Relaxed crystal structures

TlIn5Se7 (P21/m), relaxed in r2SCAN+rVV10:
{"group": "P2_1/m", "cell": {"a": 9.469, "b": 4.068, "c": 17.877, "beta": 100.91}, "sites": [["Tl", "2e", 0.0241, 0.25, 0.228], ["In", "2e", 0.1708, 0.25, 0.034], ["In", "2e", 0.4342, 0.25, 0.3771], ["In", "2e", 0.4822, 0.25, 0.8973], ["In", "2e", 0.68, 0.25, 0.3131], ["In", "2e", 0.8525, 0.25, 0.5468], ["Se", "2e", 0.2612, 0.25, 0.7727], ["Se", "2e", 0.3366, 0.25, 0.5067], ["Se", "2e", 0.3792, 0.25, 0.1568], ["Se", "2e", 0.6705, 0.25, 0.0336], ["Se", "2e", 0.7421, 0.25, 0.6776], ["Se", "2e", 0.9436, 0.25, 0.4083], ["Se", "2e", 0.9704, 0.25, 0.9085]]}
